Relaxed structures: amorphous Al70Hf13Si9La8 oxynitride with 7% N

A learned potential made each cell by melting and quenching, and DFT then relaxed it at 0 K.

A cell of the glass, with its volume free (Al27Hf5La3N4O57Si4), relaxed in r2SCAN+rVV10:
100
Lattice="10.5066 0 0 0 10.5066 0 0 0 10.5066" pbc="T T T"
O 5.739 3.638 0.075
O 5.498 0.876 0.36
Al 3.597 1.149 0.492
O 10.192 3.675 0.49
O 0.936 7.216 0.617
O 6.034 6.249 0.693
Hf 2.748 6.537 0.772
O 1.62 1.127 0.979
O 3.962 8.059 1.019
O 7.021 8.542 1.012
Si 5.953 4.714 1.28
Al 0.874 2.735 1.441
Al 9.06 4.882 1.382
O 8.862 6.652 1.377
Al 8.034 9.951 1.371
Al 5.559 7.76 1.53
O 9.769 9.809 1.55
O 7.363 4.254 2.027
Al 0.596 0.249 2.149
O 3.987 1.664 2.094
O 2.127 3.745 2.066
O 4.648 4.74 2.222
Al 5.768 1.399 2.264
N 7.141 0.352 2.621
O 0.031 1.839 2.763
O 10.264 5.027 2.84
La 10.34 7.657 2.796
Al 3.89 3.244 2.912
O 2.423 6.269 2.963
O 1.395 9.642 3.238
O 5.367 7.434 3.269
Al 1.534 4.688 3.515
N 5.723 2.625 3.64
O 7.986 8.697 3.786
Al 6.979 3.994 3.894
O 7.572 5.712 4.035
Al 3.792 6.861 4.004
Al 6.967 7.323 4.083
Si 7.559 10.28 4.153
Al 9.677 2.001 4.301
O 8.691 3.451 4.307
O 2.968 3.71 4.337
O 8.999 0.426 4.634
Al 9.38 5.166 4.634
Si 2.059 9.54 4.738
O 9.873 6.877 4.861
O 2.903 8.14 4.864
O 2.952 0.319 5.048
O 0.645 4.629 5.137
Al 5.993 2.007 5.443
O 4.214 5.834 5.373
N 6.449 0.048 5.474
O 0.378 2.033 5.627
O 5.93 4.086 5.59
Al 4.032 3.967 5.721
O 6.643 7.56 5.769
O 0.847 9.493 5.859
O 7.648 2.2 6.309
O 4.442 2.167 6.39
O 8.389 5.098 6.413
Al 1.118 3.53 6.458
Al 0.427 0.54 6.617
Al 3.382 0.765 6.677
Hf 6.212 5.814 6.761
La 9.181 7.619 6.904
Al 7.695 0.532 6.978
Al 8.612 3.476 7.04
Hf 5.791 8.986 7.007
N 2.751 4.172 7.14
La 2.544 6.729 7.072
O 9.434 0.378 7.528
O 3.908 9.76 7.463
O 1.852 1.071 7.586
O 4.836 7.227 7.557
O 7.637 9.296 7.559
O 10.336 3.542 7.711
O 0.487 6.922 8.076
O 6.332 0.884 8.207
O 5.7 4.399 8.191
O 7.35 6.606 8.288
O 8.166 2.995 8.736
Hf 3.829 3.778 8.824
Al 3.829 8.999 9.191
O 0.758 9.703 9.199
O 2.632 7.724 9.289
O 5.624 9.186 9.325
Al 9.553 10.27 9.274
Al 1.639 0.757 9.427
Al 9.833 3.025 9.363
Al 6.967 4.062 9.377
Al 0.725 7.959 9.499
O 9.297 8.372 9.544
Si 6.333 0.158 9.634
O 10.415 1.418 9.65
O 2.973 2.253 9.728
O 3.186 5.178 9.946
O 3.123 10.324 10.012
O 7.92 0.112 10.171
O 8.164 5.045 10.214
Hf 7.853 7.102 10.187

A cell of the glass, with its volume free (Al27Hf5La3N4O55Si3), relaxed in r2SCAN+rVV10:
97
Lattice="10.522 0 0 0 10.522 0 0 0 10.522" pbc="T T T"
O 2.61 4.752 0.056
O 2.616 8.072 0.129
N 3.444 0.658 0.187
O 8.78 8.559 0.159
O 7.747 3.825 0.3
Si 4.268 1.952 0.915
O 5.245 5.535 0.855
O 0.015 3.872 1
Al 6.028 7.113 1.036
Al 6.057 3.923 1.107
O 0.983 6.209 1.152
O 6.987 9.871 1.16
La 1.122 1.667 1.257
Hf 3.095 6.347 1.361
O 5.813 1.815 1.461
Al 8.911 3.372 1.549
O 4.598 7.913 1.55
Hf 3.233 9.43 1.52
Si 8.169 8.768 1.627
O 9.223 1.686 1.804
O 3.296 2.543 2.063
N 7.417 7.41 2.201
Al 6.181 0.385 2.337
O 1.597 10.239 2.31
Hf 0.539 4.966 2.742
O 9.197 9.464 2.674
O 6.19 3.971 2.881
O 2.542 7.817 2.906
O 8.929 4.274 3.049
O 2.601 5.246 2.965
O 4.588 10.424 2.974
Al 9.027 0.64 3.144
O 7.322 0.68 3.683
O 1.023 3.216 3.724
Al 6.946 7.519 3.919
Al 7.439 4.395 4.028
O 10.449 6.352 3.981
O 5.211 7.368 4.139
La 0.631 8.899 4.18
O 10.306 0.746 4.293
La 3.517 3.71 4.297
Al 3.523 7.688 4.387
Al 3.838 0.178 4.602
O 7.125 5.975 4.767
O 2.71 1.517 4.926
Al 0.958 1.886 4.899
O 7.157 8.868 5.146
N 2.969 9.233 5.115
Al 7.028 0.087 5.334
O 7.688 3.387 5.536
Al 5.394 6.225 5.549
Si 10.183 6.301 5.607
O 3.59 6.389 5.625
O 5.298 0.434 5.7
O 5.289 4.44 5.718
O 9.123 7.488 5.725
O 1.035 6.974 6.115
O 9.775 4.904 6.278
O 0.27 2.419 6.49
Al 9.204 3.254 6.453
O 8.097 0.637 6.6
O 2.226 4.409 6.603
Al 7.723 7.96 6.624
O 0.754 9.898 6.66
Al 2.444 9.376 6.814
Al 2.362 6.172 6.949
O 6.156 7.064 6.976
Hf 6.393 3.868 7.215
Al 5.026 0.499 7.475
O 3.331 0.171 7.728
Al 1.257 3.435 7.671
O 2.88 7.947 7.732
O 5.808 2.082 7.818
O 8.277 2.947 8.012
Al 7.471 1.218 8.168
N 8.432 8.507 8.175
Hf 10.057 10.085 8.224
O 4.814 5.074 8.41
O 7.364 5.212 8.436
O 6.199 10.27 8.503
Al 6.04 6.406 8.63
O 2.652 2.756 8.677
O 1.626 6.002 8.702
O 0.058 3.82 8.93
Al 2.593 1.003 9.103
Al 1.908 7.673 9.144
O 0.359 8.443 9.096
O 8.489 0.41 9.33
O 0.899 0.65 9.331
Al 8.749 4.343 9.256
Al 3.691 4.093 9.385
Al 9.391 7.521 9.394
Al 7.37 9.326 9.517
O 9.563 5.861 9.811
O 6.342 7.636 9.858
Al 0.76 5.11 10.157
O 4.792 3.172 10.42

A cell of the glass, with its volume free (Al28Hf5La3N5O57Si4), relaxed in r2SCAN+rVV10:
102
Lattice="10.8 0 0 0 10.8 0 0 0 10.8" pbc="T T T"
Al 1.538 4.556 0.017
O 3.409 10.11 0.014
O 6.01 4.817 0.092
Al 8.472 0.47 0.443
O 9.368 9.776 0.412
Al 8.901 8.101 0.484
Al 1.279 7.141 0.626
O 9.483 1.989 0.78
O 4.652 2.446 0.858
N 7.267 7.379 0.927
O 10.319 7.074 1.211
Al 0.251 2.62 1.341
Al 9.555 5.421 1.283
O 2.278 5.833 1.323
Al 6.23 1.531 1.383
O 0.177 4.414 1.36
O 1.875 1.941 1.5
Al 3.094 9.405 1.618
O 7.201 3.054 1.739
Al 6.69 4.719 1.725
O 1.558 8.508 1.779
O 4.27 8.125 1.923
O 7.836 0.663 2.135
Al 8.652 2.144 2.587
Si 7.617 7.257 2.589
Hf 3.479 2.07 2.729
O 5.357 5.347 2.683
N 8.205 5.482 2.656
O 8.837 8.314 2.84
O 3.025 10.694 2.805
O 5.356 1.096 2.852
O 10.384 2.552 3.113
Al 2.243 5.625 3.093
Al 4.889 7.064 3.143
Hf 10.781 8.431 3.169
O 2.304 3.887 3.307
O 0.506 10.292 3.571
O 6.459 7.573 3.685
O 0.827 6.499 3.787
O 7.757 2.691 4.138
O 3.646 6.23 4.114
Si 1.965 10.756 4.111
Al 6.148 1.906 4.189
Al 1.027 2.95 4.173
O 4.791 3.107 4.207
Al 7.999 4.469 4.279
N 2.215 1.581 4.532
Al 4.861 4.852 4.551
O 10.264 8.219 5.121
O 6.57 5.105 5.164
O 2.478 9.703 5.217
O 5.689 0.991 5.59
O 0.677 3.927 5.593
Hf 10.676 6.258 5.622
N 9.068 4.865 5.673
O 8.365 10.561 5.773
O 4.171 4.585 6.261
Al 9.022 8.875 6.302
Al 6.616 10.466 6.29
La 3.79 2.15 6.457
Al 7.626 5.86 6.509
Al 10.041 3.561 6.56
O 4.877 9.37 6.65
O 7.17 8.705 6.68
O 9.033 7.071 6.807
Al 3.11 9.721 6.809
O 5.668 6.656 6.925
O 9.692 1.992 7.244
Al 8.851 0.458 7.429
O 0.678 6.541 7.413
Si 5.8 8.24 7.408
Si 4.638 5.466 7.531
O 2.976 0.425 7.731
O 9.774 9.73 7.671
O 7.049 0.444 7.834
O 2.415 8.604 7.941
O 10.205 4.245 8.175
O 7.757 5.706 8.272
O 3.48 6.18 8.324
O 5.448 4.613 8.627
Al 1.965 6.931 8.589
Hf 9.748 6.171 8.715
O 4.824 2.125 9.014
O 5.67 8.351 8.976
Al 6.497 1.489 9.127
N 7.602 2.913 9.295
O 9.205 0.636 9.384
Hf 9.569 2.668 9.368
Al 10.092 9.799 9.448
Al 7.225 4.625 9.527
Al 2.387 9.394 9.541
O 9.64 7.971 9.62
O 0.945 10.309 9.727
O 0.853 5.969 9.893
La 2.623 1.499 10.04
Al 4.772 3.592 10.141
O 3.074 3.994 10.162
O 2.408 7.765 10.203
O 0.685 2.961 10.271
O 8.882 5.11 10.445
O 6.738 0.683 10.697
La 5.037 7.148 10.692

A cell of the glass, with its volume free (Al27Hf5La3N4O55Si3), relaxed in r2SCAN+rVV10:
97
Lattice="10.4707 0 0 0 10.4707 0 0 0 10.4707" pbc="T T T"
O 8.798 2.711 0.238
O 2.64 6.062 0.198
Al 1.307 1.533 0.45
Al 6.631 6.603 0.514
O 9.559 8.187 0.493
O 1.021 3.233 0.56
O 1.535 8.631 0.696
Al 7.12 2.576 0.832
O 10.346 5.487 0.757
O 4.127 10.051 0.786
Al 10.455 9.73 1.072
O 3.86 4 1.226
La 6.651 9.695 1.513
Al 9.57 6.802 1.573
O 5.484 7.382 1.602
O 6.706 4.145 1.806
Al 2.699 9.481 1.775
N 1.529 0.445 1.865
O 7.91 6.431 1.969
O 8.966 10.226 1.991
O 6.346 1.622 2.106
La 1.612 4.938 2.216
Al 5.041 4.203 2.447
Al 7.856 4.934 2.955
O 0.071 6.873 3.04
Al 4.641 7.455 3.104
N 3.242 8.628 3.219
O 9.435 4.285 3.322
O 4.406 5.672 3.421
Al 1.021 0.552 3.558
Al 8.976 0.111 3.786
O 0.096 9.539 3.786
O 7.19 10.417 3.842
Al 6.303 1.62 3.905
O 4.937 3.209 3.919
O 10.054 1.511 3.965
O 1.561 3.296 4.193
O 5.538 8.48 4.311
Al 10.181 3.183 4.445
O 6.838 5.059 4.398
Al 4.065 9.55 4.544
O 2.295 0.619 4.717
O 4.85 0.819 4.732
O 8.008 7.625 4.73
Hf 10.074 7.866 4.685
O 7.514 2.364 4.915
Hf 3.286 2.484 4.999
Al 5.09 5.028 4.974
Al 7.063 9.142 5.135
O 8.828 9.821 5.592
O 3.781 4.29 5.939
O 1.165 7.56 5.915
Hf 7.545 6.055 6.068
O 9.678 3.342 6.164
O 9.574 6.242 6.173
O 5.478 6.261 6.209
O 3.69 9.506 6.302
Al 2.254 0.09 6.456
Al 7.789 2.674 6.613
O 6.237 9.714 6.592
Al 5.025 0.581 6.656
N 3.359 1.58 6.882
Si 0.535 6.462 6.927
N 1.259 4.964 7.019
O 0.691 10.306 7.011
Al 9.464 10.463 7.12
O 6.191 1.888 7.187
O 7.31 4.342 7.322
Al 3.036 5.068 7.343
Si 0.165 3.74 7.478
O 7.477 7.362 7.554
O 8.71 1.554 7.802
La 5.171 8 7.837
O 1.01 2.498 8.046
O 3.167 6.655 8.079
Al 2.694 2.386 8.347
O 0.222 7.177 8.422
O 8.917 9.698 8.63
O 3.423 3.962 8.733
O 9.727 4.264 8.691
O 4.971 0.33 8.796
Al 6.261 1.555 8.887
Al 6.863 4.685 9.027
O 3.095 9.106 9.027
Hf 8.622 7.804 9.133
Hf 1.929 7.502 9.535
Al 8.925 1.038 9.555
O 6.303 3.121 9.729
Si 3.713 10.411 9.75
O 2.731 1.275 9.773
O 5.459 5.659 9.769
O 7.921 5.822 9.879
O 6.864 8.193 10.067
O 10.459 0.552 10.242
O 7.249 0.833 10.168
Al 3.891 4.901 10.187
Al 9.989 3.989 10.386

A cell of the glass, with its volume free (Al27Hf5La3N4O57Si4), relaxed in r2SCAN+rVV10:
100
Lattice="10.5305 0 0 0 10.5305 0 0 0 10.5305" pbc="T T T"
Al 2.658 1.977 0.09
O 6.01 4.62 0.175
Al 3.735 6.792 0.188
N 1.323 3.383 0.315
O 7.141 9.323 0.311
O 1.256 0.662 0.367
O 3.753 0.543 0.71
Al 7.263 0.661 0.749
O 4.089 2.912 0.739
O 8.983 0.433 0.947
Hf 7.684 5.198 0.861
Si 6.16 8.117 0.898
N 9.885 8.258 1.076
O 1.294 6.101 1.151
Al 3.498 9.433 1.187
O 6.82 6.894 1.727
Si 10.484 6.867 1.819
O 5.077 8.905 1.777
O 3.854 6.381 1.861
Si 1.477 0.495 1.992
O 6.228 1.212 2.121
Al 4.317 1.602 2.098
Al 1.51 3.533 2.114
O 9.351 5.71 2.111
Al 9.507 9.752 2.214
O 2.13 9.586 2.339
O 2.306 1.869 2.42
O 0.091 0.681 2.826
N 7.393 4.081 2.807
O 10.458 3.401 2.913
Al 2.419 6.259 2.896
O 8.023 9.869 3.226
O 2.425 4.489 3.283
O 0.726 6.822 3.277
O 4.189 0.103 3.417
Al 6.407 2.615 3.398
O 4.612 2.878 3.355
Al 9.092 4.452 3.442
La 5.525 5.88 3.577
O 10.251 8.956 3.709
Al 10.442 2.025 3.996
Hf 6.106 10.077 3.971
O 6.108 8.008 4.177
N 2.953 7.458 4.319
Al 1.094 8.15 4.447
Al 3.405 9.341 4.433
Al 8.886 9.251 4.726
O 6.373 1.448 4.771
Hf 3.229 3.256 4.935
O 9.09 2.313 4.986
O 1.314 1.961 5.087
O 9.453 4.87 5.147
O 1.838 9.675 5.191
O 8.64 7.595 5.372
O 5.212 3.654 5.605
O 4.69 9.552 5.639
O 7.367 9.586 5.684
O 6.436 6.002 5.77
Al 6.87 7.72 5.776
O 2.852 4.894 5.923
O 9.828 10.281 5.947
Al 0.956 0.434 5.978
Al 9.687 6.386 6.016
Al 2.596 6.615 5.98
O 0.793 7.131 6.008
O 3.736 1.663 6.271
Al 5.525 1.925 6.304
Al 9.166 3.416 6.338
Al 6.11 4.618 6.806
O 7.578 3.628 7.079
Al 4.54 8.863 7.238
O 3.241 7.613 7.297
Hf 8.319 10.367 7.325
O 6.542 0.843 7.391
O 6.188 8.112 7.515
O 8.973 6.138 7.597
O 1.396 0.472 7.666
O 10.27 3.868 7.684
Al 3.1 1.033 7.803
O 8.917 1.641 7.872
O 5.492 2.919 8.027
Al 7.177 2.281 8.304
O 5.575 5.438 8.27
O 3.734 10 8.286
Si 9.76 5.136 8.586
La 1.566 8.721 8.617
Al 6.373 6.874 8.798
O 9.216 9.292 8.771
O 3.092 2.322 8.956
O 0.535 5.971 9.12
Hf 4.59 3.875 9.555
O 3.204 5.42 9.769
La 9.967 2.021 9.946
O 8.974 4.473 9.895
O 7.8 6.947 9.866
O 7.322 1.856 10.007
O 5.306 7.46 10.149
Al 1.528 5.066 10.244
Al 8.705 8.452 10.224
O 2.832 8.293 10.526

A cell of the glass, with its volume free (Al27Hf5La3N4O55Si3), relaxed in r2SCAN+rVV10:
97
Lattice="10.323 0 0 0 10.323 0 0 0 10.323" pbc="T T T"
Si 7.014 5.958 0.025
Al 2.163 8.517 0.004
O 2.681 5.121 0.178
Al 5.123 8.552 0.312
N 1.709 2.269 0.532
N 0.639 7.581 0.453
O 10.224 5.036 0.731
O 8.814 2.857 0.795
Al 6.322 2.892 0.94
Al 2.986 3.601 1.033
O 3.543 8.549 1.241
O 4.569 3.01 1.411
O 7.762 6.212 1.484
O 8.87 9.865 1.577
O 6.288 8.868 1.69
Al 10.269 8.798 1.759
Hf 1.355 6.093 1.948
O 1.361 9.904 1.895
O 6.352 1.331 2.024
Al 1.799 1.318 2.127
Hf 8.809 4.358 2.234
O 3.528 0.808 2.362
Al 7.308 10.221 2.438
O 6.89 3.796 2.46
Al 6.787 7.318 2.509
O 2.23 4.099 2.598
Al 2.996 9.485 2.638
Al 4.834 1.884 2.95
O 0.352 7.654 3.038
O 2.921 6.342 3.244
O 5.548 6.253 3.178
O 0.181 5.195 3.361
O 9.54 2.909 3.494
O 8.048 7.999 3.512
O 1.564 1.869 3.734
Al 0.915 3.482 3.889
O 4.504 3.503 4.069
Al 3.208 4.766 4.107
O 8.165 5.394 4.085
Al 4.217 7.275 4.072
O 7.452 0.111 4.158
Hf 6.322 4.596 4.251
N 3.158 8.922 4.339
Hf 9.522 6.89 4.522
O 5.618 8.347 4.451
O 5.038 1.036 4.631
Al 7.284 8.835 4.938
Al 8.899 2.487 5.05
O 7.184 2.89 5.103
Al 4.694 9.687 5.218
O 2.005 4.079 5.281
O 4.139 5.929 5.373
Al 6.77 1.142 5.648
Al 1.935 9.372 5.736
O 0.419 8.321 5.821
O 0.275 5.937 6.005
O 8.338 7.919 6.013
O 8.652 1.114 6.12
O 10.09 3.178 6.146
O 1.319 0.659 6.152
La 3.222 2.054 6.163
O 6.416 5.244 6.281
O 6.363 9.747 6.292
O 3.745 10.08 6.683
Si 5.053 5.979 6.768
Al 0.781 4.454 6.876
Si 1.12 7.074 6.941
O 2.414 8.105 6.978
Al 10.209 1.371 7.148
O 5.951 1.82 7.161
O 5.208 7.524 7.212
Al 9.3 8.672 7.363
O 1.993 5.719 7.621
Al 6.294 8.771 7.8
La 7.259 3.656 7.999
O 4.517 5.113 8.027
O 0.02 7.408 8.136
Al 3.55 8.978 8.123
O 9.938 10.169 8.081
O 1.211 2.332 8.178
O 10.241 4.739 8.507
O 7.872 8.758 8.467
O 3.748 1.952 8.633
O 9.077 2.251 8.57
Al 5.271 1.142 8.68
Al 3.193 5.825 8.961
N 5.197 9.615 9.059
Al 2.26 1.386 9.292
O 8.197 6.117 9.271
O 3.265 7.558 9.28
O 2.35 9.934 9.271
Al 9.964 6.303 9.541
La 8.319 0.349 9.711
O 6.463 1.924 9.719
Hf 0.016 3.242 9.848
O 6.54 4.41 10.21
O 5.774 6.965 10.263
